Relaxed structures: P63/mmc Ti(0001) on C2/m TaAs2(10-1)

12 cells of Ti(0001) on 3 of TaAs2(10-1), with [1-210] along [101]; the film is strained by +0.7% and −1.0% in the plane and +0.1% along its normal. The learned potential PET-MAD placed the film on the substrate, for up to three pairs of terminations. DFT then relaxed up to 6 Å on each side of the interface, with the rest of the substrate held and the rest of the film rigid, and the same atoms of each slab alone.

The strained slab of P63/mmc Ti(0001) alone (Ti60), relaxed in r2SCAN+rVV10:
60
Lattice="0 8.6994 0 -10.2184 0 0 0 0 22.4" pbc="T T F"
Ti -7.398 1.024 6.702
Ti -2.288 1.025 6.702
Ti -9.951 2.474 6.7
Ti -4.841 2.474 6.699
Ti -7.397 3.923 6.699
Ti -2.291 3.926 6.7
Ti -9.949 5.375 6.703
Ti -4.84 5.372 6.703
Ti -7.397 6.822 6.697
Ti -2.288 6.827 6.695
Ti -9.95 8.272 6.699
Ti -4.841 8.275 6.7
Ti -6.521 5.374 8.85
Ti -1.412 5.377 8.848
Ti -3.963 6.825 8.85
Ti -9.077 1.025 8.851
Ti -3.967 1.025 8.852
Ti -6.519 2.475 8.85
Ti -1.41 2.477 8.851
Ti -9.074 3.924 8.851
Ti -3.966 3.923 8.854
Ti -9.072 6.826 8.852
Ti -6.52 8.272 8.85
Ti -1.41 8.273 8.85
Ti -7.424 1.026 11.204
Ti -2.315 1.026 11.204
Ti -9.979 2.476 11.204
Ti -4.869 2.476 11.204
Ti -7.424 3.926 11.204
Ti -2.315 3.926 11.204
Ti -9.979 5.376 11.204
Ti -4.869 5.376 11.204
Ti -7.424 6.825 11.204
Ti -2.315 6.825 11.204
Ti -9.979 8.275 11.204
Ti -4.869 8.275 11.204
Ti -9.085 1.023 13.561
Ti -3.976 1.023 13.561
Ti -6.53 2.473 13.561
Ti -1.421 2.473 13.561
Ti -9.085 3.922 13.561
Ti -3.976 3.922 13.561
Ti -6.53 5.372 13.561
Ti -1.421 5.372 13.561
Ti -9.085 6.822 13.561
Ti -3.976 6.822 13.561
Ti -6.53 8.272 13.561
Ti -1.421 8.272 13.561
Ti -7.414 1.021 15.736
Ti -2.305 1.021 15.736
Ti -9.969 2.471 15.736
Ti -4.859 2.471 15.736
Ti -7.414 3.921 15.736
Ti -2.305 3.921 15.736
Ti -9.969 5.37 15.736
Ti -4.859 5.37 15.736
Ti -7.414 6.82 15.736
Ti -2.305 6.82 15.736
Ti -9.969 8.27 15.736
Ti -4.859 8.27 15.736
